Relaxed structures from a DFT study of interstitial H in amorphous Ga-Zn oxide (Ga:Zn = 2:1)

They can include metastable forms and reference structures, such as a clean host or a free molecule. Learned potentials proposed many of the starting structures, and made any amorphous part.

A periodic cell (Ga48HO96Zn24, charge +1), relaxed in HSE06:
169
Lattice="12.7739 0 0 0 12.7739 0 0 0 12.7739" pbc="T T T"
Ga 8.908 1.683 0.144
Ga 0.899 4.561 0.099
O 7.178 4.989 0.296
O 4.653 3.961 0.416
Ga 9.119 11.487 0.525
O 2.799 11.586 0.465
Ga 4.638 11.76 0.461
Ga 3.67 5.573 0.645
Ga 4.233 8.562 0.745
O 10.886 7.896 0.993
Ga 1.945 10.038 1.048
O 0.069 10.04 1.075
Ga 7.135 9.016 1.243
O 9.776 0.281 1.28
O 12.641 0.859 1.283
Zn 3.162 3 1.289
Ga 11.545 6.213 1.296
Zn 1.672 0.146 1.405
O 7.774 10.701 1.436
O 7.728 2.449 1.455
Ga 6.171 3.863 1.54
O 2.144 4.669 1.524
O 3.135 1.261 1.691
Zn 8.336 5.83 1.732
O 12.573 3.91 1.789
O 10.122 5.147 1.91
O 8.257 7.758 2.046
O 5.315 12.374 2.033
O 5.608 8.459 2.107
O 3.043 9.004 2.281
Ga 11.203 0.696 2.378
O 4.181 6.008 2.456
Ga 9.855 8.464 2.455
O 10.376 10.185 2.482
O 12.722 6.468 2.679
Ga 11.063 3.825 2.822
Ga 12.269 10.646 2.801
O 1.292 11.452 2.756
O 6.878 5.166 2.861
O 5.142 3.091 3.006
Zn 4.447 1.16 3.097
Ga 8.421 1.843 3.082
O 10.28 2.188 3.051
Ga 0.928 4.696 3.126
Zn 2.979 7.332 3.311
Zn 5.998 6.943 3.363
Ga 6.477 11.972 3.365
O 8.136 0.067 3.579
O 11.445 12.173 3.607
Zn 3.76 4.535 3.67
Zn 4.592 9.526 3.678
O 2.162 3.407 3.828
Zn 9.557 11.455 3.82
O 10.297 7.443 3.982
O 12.672 9.245 4.04
Ga 12.159 7.429 4.132
O 6.28 10.355 4.101
O 1.938 5.983 4.201
Zn 6.404 3.977 4.304
Ga 2.119 11.911 4.295
O 12.027 4.246 4.351
O 5.581 0.399 4.611
O 7.812 2.733 4.585
O 2.824 0.78 4.706
O 4.49 7.664 4.668
O 7.349 7.513 4.843
O 3.454 10.74 4.773
H 8.746 4.335 5.011
Ga 8.994 6.918 5.238
Ga 1.979 2.372 5.285
Zn 7.402 9.413 5.255
O 9.084 10.408 5.363
Zn 7.158 1.095 5.532
O 4.899 4.827 5.46
O 9.002 5.038 5.639
O 0.782 11.629 5.58
O 0.279 1.808 5.841
Ga 0.247 9.844 5.758
Ga 1.319 5.935 5.917
O 12.606 7.035 5.862
Zn 4.288 0.51 6.133
Ga 12.055 3.476 6.051
Ga 4.475 6.669 6.187
O 1.044 4.218 6.443
O 10.331 2.605 6.464
Ga 3.236 10.361 6.535
Ga 12.713 0.155 6.556
O 1.732 9.281 6.584
O 3.256 2.617 6.681
O 10.93 12.509 6.733
O 8.229 0.119 6.793
Ga 4.891 3.468 6.765
O 9.495 7.686 6.832
O 11.599 9.681 6.826
Ga 10.182 10.794 6.76
O 5.796 1.823 6.939
O 2.739 6.551 6.932
Ga 9.696 1.074 7.301
Ga 9.522 4.136 7.267
O 11.339 4.678 7.45
Zn 11.473 7.76 7.394
O 6.86 9.62 7.416
O 3.403 12.004 7.377
O 3.941 8.983 7.486
O 5.677 6.952 7.614
Ga 8.425 8.669 7.941
Zn 2.127 3.557 8.005
Ga 2.2 8.075 7.987
Zn 7.533 11.505 8.002
O 5.867 4.228 8.081
O 8.46 2.548 8.323
Ga 5.501 8.694 8.324
O 9.205 10.329 8.325
O 0.515 12.692 8.316
O 8.565 5.22 8.433
Ga 6.688 1.895 8.594
Ga 6.778 5.787 8.564
O 0.376 8.159 8.607
O 0.583 2.851 8.875
Ga 2.263 12.152 8.864
Ga 12.222 4.238 9.024
O 10.31 0.912 9.135
O 6.878 0.121 9.201
O 10.778 7.219 9.292
O 7.803 7.543 9.266
O 3.136 4.443 9.392
O 2.067 10.476 9.577
Ga 11.868 12.755 9.587
Ga 9.255 6.405 9.715
O 2.769 7.489 9.666
Zn 0.216 9.91 9.686
O 0.434 5.614 9.83
O 11.45 11.02 9.767
O 2.743 0.798 9.909
Ga 9.545 2.419 9.873
Zn 4.902 4.084 9.898
O 5.638 2.348 10.042
O 10.791 3.732 10.046
O 5.13 9.117 10.045
Ga 12.421 7.256 10.099
Ga 2.305 5.824 10.238
Zn 1.279 1.945 10.418
O 6.417 5.337 10.437
Zn 9.67 10.562 10.356
Zn 4.443 0.998 10.591
O 7.625 10.679 10.647
Zn 3.136 9.168 10.669
Ga 7.036 12.418 10.967
O 12.564 0.745 11.061
O 8.325 2.685 11.255
O 9.184 5.56 11.327
O 12.486 8.645 11.26
Ga 6.372 9.514 11.298
Ga 7.737 4.409 11.423
O 5.383 12.617 11.754
Zn 10.704 4.402 11.903
O 8.439 0.082 12.035
O 2.307 5.508 12.015
O 0.875 2.903 12.103
Zn 6.318 6.577 12.079
O 7.232 8.249 12.285
O 10.163 10.367 12.264
Ga 12.234 1.78 12.538
O 12.146 5.582 12.458
O 2.674 8.941 12.505
O 4.564 6.973 12.625
O 10.568 2.572 12.667
Ga 11.589 9.274 12.716
O 5.274 10.037 12.766

A periodic cell (Ga48HO96Zn24, charge +1), relaxed in r2SCAN:
169
Lattice="12.7739 0 0 0 12.7739 0 0 0 12.7739" pbc="T T T"
Ga 8.97 1.669 0.127
Ga 0.881 4.604 0.074
O 7.116 4.915 0.327
Ga 4.569 11.709 0.346
O 2.747 11.515 0.401
Ga 3.618 5.606 0.543
Ga 9.172 11.483 0.566
Ga 4.231 8.559 0.746
Zn 3.398 2.965 0.97
O 10.823 7.884 1.014
O 0.041 10.011 1.087
Ga 1.917 9.978 1.055
O 12.663 0.89 1.249
Ga 7.115 8.931 1.197
Zn 1.637 0.098 1.314
O 9.829 0.27 1.298
Ga 11.536 6.212 1.277
O 3.111 1.222 1.407
O 2.204 4.613 1.446
O 7.854 2.411 1.487
O 7.749 10.675 1.464
Ga 6.472 3.783 1.696
Zn 8.374 5.854 1.721
O 12.598 3.949 1.769
O 10.125 5.118 1.874
O 5.321 12.255 1.935
O 8.255 7.758 2.05
O 5.611 8.467 2.14
O 3.046 8.971 2.28
Ga 11.268 0.709 2.386
O 5.006 2.994 2.394
O 4.269 5.935 2.383
Ga 9.853 8.459 2.521
O 10.35 10.205 2.465
O 12.725 6.503 2.633
O 1.303 11.435 2.726
Zn 4.379 1.025 2.783
Ga 11.09 3.846 2.84
Ga 12.282 10.625 2.818
Ga 6.781 11.637 2.823
O 7.027 5.117 2.945
Ga 8.494 1.755 3.126
O 10.339 2.175 3.094
Ga 1.052 4.686 3.059
Zn 3.036 7.238 3.251
Zn 6.006 6.891 3.4
O 8.139 12.723 3.522
Zn 4.04 4.347 3.567
O 11.494 12.175 3.616
Zn 4.597 9.555 3.674
O 2.278 3.435 3.821
Zn 9.65 11.461 3.897
O 10.289 7.436 4.027
Ga 12.168 7.399 4.13
O 12.671 9.242 4.071
O 6.241 10.516 4.134
O 1.89 6.031 4.165
H 5.677 1.828 4.344
O 12.059 4.284 4.349
Ga 2.08 11.888 4.301
O 5.394 0.9 4.459
O 7.637 2.477 4.542
O 4.478 7.664 4.625
O 2.718 0.763 4.732
Zn 7.191 4.348 4.744
O 7.333 7.603 4.815
O 3.427 10.718 4.78
O 5.223 4.411 5.169
Ga 1.939 2.426 5.271
Ga 8.944 6.922 5.302
Zn 7.375 9.494 5.26
O 9.132 10.358 5.354
Zn 7.132 0.845 5.534
O 8.755 5.103 5.646
O 0.76 11.593 5.593
O 0.235 1.828 5.8
Ga 0.243 9.807 5.812
Ga 1.298 5.92 5.877
O 12.618 7.087 5.889
Ga 12.007 3.494 6.039
Zn 4.088 0.621 6.224
O 10.279 2.654 6.418
O 1.049 4.21 6.436
Ga 4.316 7.223 6.367
Ga 12.707 0.171 6.524
Ga 4.966 3.298 6.565
Ga 3.288 10.348 6.557
O 8.286 -0.001 6.749
O 3.238 2.592 6.68
O 1.752 9.318 6.718
O 10.92 12.558 6.683
Ga 10.183 10.843 6.768
O 9.493 7.725 6.875
O 11.597 9.705 6.892
O 5.742 1.578 6.95
O 2.641 6.62 6.957
Ga 9.414 4.235 7.17
Ga 9.656 1.12 7.257
O 4.197 8.92 7.268
O 11.27 4.736 7.408
Zn 11.407 7.741 7.431
O 6.907 9.661 7.409
O 3.393 11.967 7.424
O 5.646 6.863 7.692
Zn 2.19 3.612 8.026
O 5.945 3.915 7.966
Ga 8.48 8.747 7.985
Ga 1.947 8.037 8.056
Zn 7.524 11.553 8.085
O 8.426 2.571 8.262
O 0.478 12.682 8.299
Ga 5.661 8.639 8.39
O 9.236 10.418 8.353
O 8.437 5.276 8.466
Ga 6.582 5.504 8.539
Ga 6.577 2.05 8.603
O 0.204 8.133 8.684
O 0.577 2.883 8.801
Ga 2.197 12.107 8.873
Ga 12.172 4.246 8.969
O 10.277 0.916 9.098
O 6.93 0.238 9.221
O 10.657 7.191 9.377
O 7.763 7.802 9.387
O 3.164 4.472 9.458
Ga 11.835 0.001 9.574
O 2.744 7.525 9.623
O 2.014 10.416 9.567
Ga 9.507 2.442 9.802
O 0.391 5.618 9.776
Ga 9.06 6.481 9.763
Zn 0.15 9.886 9.757
O 2.684 0.768 9.898
O 11.437 11.045 9.867
O 10.769 3.731 10.035
O 5.092 9.165 10.024
O 5.582 2.38 10.143
Ga 2.249 5.854 10.221
Ga 12.279 7.179 10.213
Zn 1.249 1.98 10.349
O 6.343 5.277 10.438
Zn 9.64 10.574 10.366
Zn 4.399 0.979 10.523
Zn 4.631 3.984 10.617
O 7.608 10.711 10.624
Zn 3.116 9.16 10.675
O 12.552 0.78 11.036
Ga 7.03 12.464 10.96
O 8.323 2.637 11.244
Ga 6.395 9.488 11.247
O 12.45 8.618 11.307
Ga 7.664 4.339 11.42
O 9.069 5.547 11.352
O 5.334 12.573 11.678
Zn 10.64 4.426 11.873
O 0.856 2.975 12.015
O 2.137 5.763 12.023
Zn 6.308 6.538 12.042
O 8.395 0.049 12.122
O 7.251 8.213 12.252
O 10.092 10.312 12.285
O 12.085 5.616 12.397
Ga 12.253 1.836 12.508
O 4.421 4.075 12.55
O 2.665 8.907 12.499
O 4.581 7.008 12.586
O 10.583 2.606 12.686
Ga 11.541 9.246 12.749
O 5.31 9.998 12.751

A periodic cell (Ga48HO96Zn24, charge +1), relaxed in HSE06:
169
Lattice="12.7739 0 0 0 12.7739 0 0 0 12.7739" pbc="T T T"
Ga 8.973 1.667 0.115
Ga 0.875 4.59 0.094
O 7.121 4.906 0.315
Ga 4.586 11.688 0.333
O 2.772 11.507 0.433
Ga 3.609 5.593 0.544
Ga 9.169 11.488 0.538
Ga 4.243 8.549 0.748
Zn 3.39 2.96 0.953
O 10.842 7.879 1.019
O 0.064 10.005 1.1
Ga 1.935 9.97 1.059
O 12.667 0.873 1.235
Ga 7.128 8.908 1.185
Zn 1.655 0.096 1.343
O 9.833 0.262 1.28
Ga 11.539 6.203 1.29
O 3.122 1.225 1.424
O 7.777 10.646 1.449
O 7.867 2.403 1.479
O 2.206 4.598 1.454
Ga 6.502 3.781 1.69
Zn 8.388 5.846 1.719
O 12.609 3.937 1.794
O 10.136 5.111 1.893
O 5.39 12.265 1.883
O 8.279 7.751 2.031
O 5.627 8.454 2.128
O 3.063 8.965 2.28
Ga 11.273 0.697 2.366
O 5.028 3 2.358
O 4.263 5.923 2.383
Ga 9.868 8.449 2.519
O 10.379 10.182 2.484
O 12.717 6.496 2.644
Zn 4.489 1.041 2.701
O 1.311 11.441 2.749
Ga 12.3 10.618 2.829
Ga 6.811 11.608 2.796
Ga 11.099 3.837 2.851
O 7.037 5.113 2.935
Ga 8.512 1.733 3.108
O 10.351 2.163 3.072
Ga 1.059 4.676 3.071
Zn 3.046 7.223 3.256
Zn 6.009 6.893 3.399
O 8.149 12.707 3.492
Zn 4.05 4.325 3.556
O 11.5 12.171 3.598
Zn 4.583 9.554 3.683
O 2.278 3.441 3.85
Zn 9.664 11.451 3.888
O 10.295 7.438 4.03
Ga 12.172 7.401 4.134
O 12.689 9.237 4.081
O 6.237 10.511 4.105
O 1.873 6.036 4.165
Ga 2.074 11.896 4.328
H 5.592 1.869 4.385
O 12.053 4.275 4.362
O 5.364 0.928 4.461
O 7.673 2.465 4.52
O 4.477 7.661 4.633
Zn 7.211 4.325 4.726
O 2.673 0.759 4.816
O 7.345 7.613 4.797
O 3.417 10.723 4.803
O 5.245 4.353 5.146
Zn 7.372 9.504 5.25
Ga 1.93 2.436 5.299
Ga 8.943 6.926 5.294
O 9.121 10.381 5.36
Zn 7.114 0.87 5.515
O 8.752 5.113 5.647
O 0.741 11.592 5.602
O 0.224 1.842 5.83
Ga 0.246 9.807 5.818
Ga 1.293 5.923 5.874
O 12.618 7.088 5.89
Ga 12.001 3.5 6.051
Zn 4.065 0.63 6.254
O 10.271 2.669 6.438
O 1.042 4.223 6.445
Ga 4.303 7.25 6.377
Ga 12.699 0.177 6.527
Ga 4.963 3.299 6.573
Ga 3.283 10.357 6.577
O 8.271 0.029 6.738
O 3.234 2.62 6.699
O 1.748 9.333 6.745
O 10.912 12.563 6.688
Ga 10.182 10.849 6.768
O 9.479 7.733 6.866
O 11.584 9.705 6.869
O 5.732 1.581 6.954
O 2.629 6.641 6.95
Ga 9.417 4.253 7.165
Ga 9.647 1.129 7.254
O 4.208 8.935 7.267
O 11.27 4.739 7.414
Zn 11.393 7.753 7.417
O 6.905 9.662 7.404
O 3.388 11.963 7.453
O 5.637 6.867 7.689
Zn 2.187 3.638 8.038
O 5.935 3.922 7.965
Ga 8.476 8.755 7.977
Ga 1.918 8.031 8.06
Zn 7.527 11.565 8.057
O 8.411 2.572 8.271
O 9.229 10.421 8.345
O 0.47 12.692 8.301
Ga 5.669 8.639 8.387
O 8.431 5.283 8.455
Ga 6.578 5.505 8.529
Ga 6.574 2.042 8.6
O 0.183 8.151 8.68
O 0.582 2.913 8.822
Ga 2.182 12.116 8.887
Ga 12.167 4.259 8.976
O 10.273 0.928 9.09
O 6.921 0.226 9.219
O 10.634 7.214 9.374
O 7.755 7.804 9.368
O 3.152 4.51 9.468
Ga 11.823 0.009 9.566
O 2.708 7.534 9.628
O 2.002 10.438 9.597
Ga 9.501 2.448 9.794
O 0.368 5.641 9.787
Ga 9.047 6.485 9.754
Zn 0.148 9.899 9.783
O 2.677 0.767 9.911
O 11.43 11.057 9.858
O 10.761 3.733 10.024
O 5.102 9.157 10.02
O 5.565 2.373 10.122
Ga 2.226 5.867 10.246
Ga 12.257 7.205 10.192
Zn 1.24 1.98 10.354
O 6.351 5.271 10.428
Zn 9.646 10.563 10.367
Zn 4.403 0.96 10.514
Zn 4.629 3.986 10.597
O 7.619 10.699 10.646
Zn 3.118 9.166 10.669
O 12.539 0.785 11.025
Ga 7.031 12.448 10.95
O 8.327 2.643 11.24
Ga 6.4 9.475 11.244
O 9.069 5.544 11.334
O 12.437 8.619 11.311
Ga 7.669 4.34 11.409
O 5.334 12.544 11.657
Zn 10.643 4.419 11.862
O 0.856 2.965 12.032
O 2.117 5.762 12.044
Zn 6.288 6.52 12.038
O 8.387 0.052 12.115
O 7.241 8.192 12.244
O 10.115 10.317 12.291
O 12.08 5.587 12.427
Ga 12.254 1.823 12.505
O 4.397 4.075 12.527
O 2.685 8.915 12.503
O 4.571 6.995 12.596
O 10.586 2.591 12.669
O 5.323 9.983 12.749
Ga 11.554 9.247 12.767

A periodic cell (Ga48HO96Zn24, charge +1), relaxed in r2SCAN:
169
Lattice="12.7739 0 0 0 12.7739 0 0 0 12.7739" pbc="T T T"
Ga 8.981 1.628 0.154
O 7.097 4.907 0.354
O 2.8 11.589 0.407
Ga 4.641 11.694 0.371
Ga 3.638 5.573 0.512
Ga 9.099 11.458 0.581
Ga 4.226 8.543 0.7
Zn 3.534 2.858 0.931
O 10.803 7.87 0.993
Ga 1.941 10.041 1.035
O 0.059 10.005 1.065
O 12.659 0.794 1.157
Ga 7.087 9.013 1.235
Zn 1.686 0.147 1.339
O 9.826 0.238 1.286
O 2.14 4.612 1.331
Ga 11.512 6.213 1.3
O 7.906 2.407 1.519
O 7.732 10.698 1.512
Zn 8.382 5.887 1.695
O 3.011 1.356 1.773
Ga 6.577 3.765 1.769
O 10.116 5.059 1.815
O 5.32 12.344 1.921
O 8.215 7.766 2.077
O 5.584 8.383 2.096
O 3.043 8.963 2.238
Ga 11.287 0.693 2.342
O 12.657 3.695 2.251
O 4.229 5.881 2.334
O 5.078 2.996 2.398
O 10.381 10.176 2.446
Ga 9.82 8.463 2.506
O 12.664 6.436 2.671
O 1.326 11.427 2.699
Ga 12.292 10.629 2.784
Ga 11.005 3.813 2.895
Zn 4.469 1.103 2.983
Ga 1.244 4.688 2.968
O 7.076 5.143 2.982
O 10.346 2.109 3.116
Ga 8.515 1.715 3.16
Zn 3.069 7.227 3.206
Ga 6.511 11.878 3.225
Zn 6.074 6.921 3.408
O 8.161 12.715 3.539
Zn 4.17 4.344 3.584
Zn 4.565 9.496 3.621
O 11.499 12.16 3.584
Zn 9.611 11.43 3.813
O 2.403 3.51 3.88
O 10.262 7.44 4.027
O 12.681 9.244 4.039
O 1.86 6.079 4.122
Ga 12.142 7.426 4.116
O 6.245 10.313 4.071
Ga 2.108 11.911 4.263
O 5.531 0.327 4.466
O 7.72 2.545 4.553
O 4.484 7.605 4.606
O 11.22 4.424 4.668
O 3.419 10.697 4.729
O 2.772 0.774 4.753
Zn 7.215 4.376 4.789
O 7.319 7.554 4.893
H 10.314 4.682 4.996
Ga 1.97 2.423 5.25
O 5.264 4.506 5.222
Ga 8.954 6.948 5.347
Zn 7.382 9.465 5.292
O 9.117 10.359 5.324
Zn 7.053 0.996 5.51
O 0.768 11.627 5.546
O 0.211 1.868 5.732
O 8.85 5.097 5.693
Ga 1.277 5.966 5.835
Ga 0.238 9.845 5.765
O 12.586 7.104 5.874
Zn 4.283 0.392 6.047
Ga 11.958 3.473 6.203
O 0.922 4.256 6.323
Ga 4.332 7.165 6.349
Ga 12.675 0.196 6.451
Ga 3.297 10.318 6.501
O 10.276 2.637 6.578
Ga 4.915 3.321 6.552
O 8.208 0.062 6.729
O 3.178 2.724 6.67
O 1.742 9.32 6.656
Ga 10.169 10.839 6.73
O 10.898 12.561 6.673
O 5.672 1.611 6.914
O 2.624 6.603 6.938
O 9.484 7.767 6.909
O 11.601 9.727 6.852
O 4.175 8.884 7.233
Ga 9.61 1.079 7.281
Ga 9.365 4.214 7.313
Zn 11.399 7.78 7.416
O 6.889 9.662 7.416
O 3.429 11.93 7.368
O 11.211 4.764 7.524
O 5.629 6.86 7.72
Zn 2.139 3.691 7.974
O 5.924 3.916 7.959
Ga 1.952 8.07 8.005
Ga 8.467 8.783 8.03
Zn 7.498 11.579 8.045
O 0.467 12.717 8.228
O 8.382 2.617 8.325
O 9.224 10.463 8.328
Ga 5.627 8.649 8.38
O 8.395 5.333 8.51
Ga 6.526 2.058 8.583
Ga 6.539 5.494 8.576
O 0.206 8.151 8.648
O 0.54 2.95 8.749
Ga 2.198 12.128 8.777
O 10.211 0.87 9.119
Ga 12.127 4.284 9.064
O 6.884 0.247 9.201
O 3.154 4.528 9.396
O 10.633 7.218 9.393
O 7.763 7.859 9.448
O 2.018 10.447 9.507
Ga 11.816 12.758 9.506
O 2.753 7.594 9.573
O 2.68 0.779 9.818
Ga 9.478 2.405 9.846
O 0.376 5.647 9.844
Ga 9.036 6.521 9.819
Zn 0.177 9.91 9.77
O 11.44 11.031 9.827
O 5.102 9.193 10.02
O 5.536 2.37 10.125
O 10.755 3.681 10.111
Ga 2.278 5.928 10.15
Ga 12.274 7.238 10.167
Zn 1.231 1.97 10.254
Zn 9.639 10.61 10.37
Zn 4.387 0.927 10.486
O 6.316 5.269 10.469
Zn 4.592 3.974 10.564
Zn 3.141 9.23 10.639
O 7.613 10.717 10.599
O 12.545 0.791 10.945
Ga 7.026 12.466 10.941
Ga 6.438 9.463 11.234
O 8.314 2.636 11.294
O 12.459 8.631 11.309
Ga 7.64 4.331 11.443
O 9.056 5.544 11.385
O 5.333 12.565 11.664
O 2.188 5.818 11.946
O 0.847 2.95 11.959
Zn 10.587 4.384 11.95
O 8.399 0.047 12.089
Zn 6.327 6.554 12.089
O 7.267 8.217 12.289
O 10.096 10.336 12.277
Ga 12.254 1.786 12.454
O 4.358 4.024 12.493
O 12.1 5.477 12.512
O 4.563 6.989 12.536
O 2.68 8.978 12.458
O 10.603 2.565 12.727
Ga 0.971 4.623 12.65
Ga 11.528 9.265 12.747
O 5.337 9.981 12.75

A periodic cell (Ga48HO96Zn24, charge +1), relaxed in HSE06:
169
Lattice="12.7739 0 0 0 12.7739 0 0 0 12.7739" pbc="T T T"
Ga 8.979 1.628 0.145
O 7.101 4.899 0.342
O 2.81 11.575 0.429
Ga 4.647 11.69 0.377
Ga 3.634 5.566 0.508
Ga 9.093 11.461 0.559
Ga 4.234 8.54 0.702
Zn 3.513 2.872 0.947
O 10.815 7.862 0.99
Ga 1.951 10.028 1.035
O 0.073 9.999 1.074
O 12.658 0.799 1.155
Ga 7.097 8.997 1.227
O 9.823 0.234 1.272
O 2.142 4.593 1.332
Ga 11.52 6.207 1.314
Zn 1.687 0.138 1.353
O 7.907 2.402 1.51
O 7.755 10.67 1.488
Zn 8.387 5.873 1.694
O 3.026 1.338 1.759
Ga 6.582 3.761 1.754
O 10.125 5.061 1.837
O 5.349 12.344 1.911
O 8.23 7.756 2.059
O 5.595 8.378 2.091
O 3.053 8.958 2.236
Ga 11.282 0.682 2.327
O 12.659 3.71 2.265
O 4.215 5.872 2.328
O 5.085 2.999 2.381
Ga 9.828 8.45 2.496
O 10.402 10.152 2.459
O 12.664 6.451 2.679
O 1.325 11.431 2.716
Ga 12.302 10.623 2.792
Ga 11.009 3.807 2.903
Zn 4.497 1.106 2.953
Ga 1.258 4.676 2.974
O 7.072 5.136 2.968
Ga 8.522 1.7 3.142
O 10.348 2.104 3.092
Zn 3.075 7.216 3.209
Ga 6.501 11.886 3.246
Zn 6.083 6.93 3.41
O 8.16 12.706 3.518
Zn 4.183 4.337 3.583
Zn 4.556 9.494 3.631
O 11.494 12.155 3.566
Zn 9.61 11.416 3.798
O 2.409 3.504 3.89
O 10.266 7.446 4.027
O 1.855 6.069 4.12
Ga 12.143 7.438 4.118
O 12.695 9.248 4.052
O 6.236 10.316 4.069
Ga 2.102 11.913 4.278
O 5.53 0.332 4.466
O 7.739 2.532 4.534
O 4.482 7.6 4.612
O 11.214 4.403 4.675
O 3.408 10.698 4.748
O 2.759 0.77 4.777
Zn 7.232 4.361 4.77
O 7.334 7.56 4.881
H 10.316 4.673 5.002
O 5.285 4.473 5.211
Ga 1.974 2.423 5.261
Ga 8.96 6.947 5.341
Zn 7.382 9.471 5.286
O 9.109 10.379 5.332
Zn 7.051 1.011 5.509
O 0.758 11.633 5.554
O 8.86 5.1 5.688
O 0.217 1.874 5.753
Ga 1.273 5.966 5.828
Ga 0.243 9.854 5.772
O 12.587 7.103 5.869
Zn 4.276 0.4 6.052
Ga 11.961 3.475 6.21
O 0.92 4.265 6.328
Ga 4.319 7.192 6.358
Ga 12.675 0.201 6.462
Ga 3.293 10.326 6.518
O 10.278 2.642 6.594
Ga 4.92 3.323 6.556
O 8.208 0.081 6.735
O 3.182 2.742 6.672
O 1.738 9.337 6.683
Ga 10.168 10.845 6.73
O 10.899 12.563 6.681
O 11.592 9.73 6.833
O 5.673 1.617 6.915
O 2.612 6.626 6.927
O 9.477 7.773 6.899
O 4.188 8.899 7.232
Ga 9.614 1.083 7.284
Ga 9.371 4.221 7.308
Zn 11.392 7.792 7.403
O 6.891 9.661 7.417
O 3.423 11.934 7.381
O 11.214 4.758 7.529
O 5.619 6.863 7.718
Zn 2.144 3.703 7.98
O 5.915 3.921 7.964
Ga 1.925 8.066 8.007
Ga 8.466 8.786 8.023
Zn 7.504 11.586 8.039
O 0.465 12.726 8.235
O 8.375 2.621 8.33
O 9.222 10.461 8.323
Ga 5.636 8.649 8.38
O 8.391 5.335 8.494
Ga 6.526 2.056 8.584
Ga 6.537 5.496 8.566
O 0.188 8.164 8.648
O 0.551 2.97 8.767
Ga 2.193 12.134 8.788
O 10.213 0.883 9.117
Ga 12.129 4.29 9.069
O 6.875 0.242 9.205
O 3.145 4.553 9.405
O 10.617 7.23 9.391
O 7.759 7.851 9.427
O 2.009 10.465 9.529
Ga 11.811 12.765 9.506
O 2.725 7.598 9.573
O 2.679 0.774 9.833
Ga 9.475 2.412 9.84
O 0.36 5.665 9.85
Ga 9.028 6.519 9.805
Zn 0.174 9.92 9.791
O 11.436 11.043 9.82
O 5.108 9.186 10.017
O 5.523 2.367 10.11
O 10.753 3.682 10.101
Ga 2.26 5.936 10.166
Ga 12.255 7.254 10.156
Zn 1.226 1.965 10.261
Zn 9.644 10.602 10.373
Zn 4.394 0.916 10.487
O 6.326 5.266 10.458
Zn 4.591 3.976 10.557
Zn 3.14 9.232 10.635
O 7.613 10.713 10.614
O 12.537 0.792 10.944
Ga 7.023 12.459 10.94
Ga 6.429 9.469 11.241
O 8.317 2.642 11.286
O 12.444 8.631 11.31
Ga 7.643 4.333 11.434
O 9.056 5.538 11.365
O 5.334 12.552 11.665
Zn 10.592 4.381 11.938
O 0.841 2.946 11.968
O 2.174 5.813 11.957
O 8.394 0.051 12.082
Zn 6.312 6.545 12.078
O 7.249 8.21 12.279
O 10.114 10.343 12.282
Ga 12.252 1.781 12.452
O 4.344 4.024 12.486
O 12.098 5.457 12.535
O 4.557 6.984 12.546
O 2.692 8.977 12.461
O 10.599 2.555 12.708
Ga 0.967 4.613 12.661
Ga 11.535 9.265 12.76
O 5.334 9.979 12.751
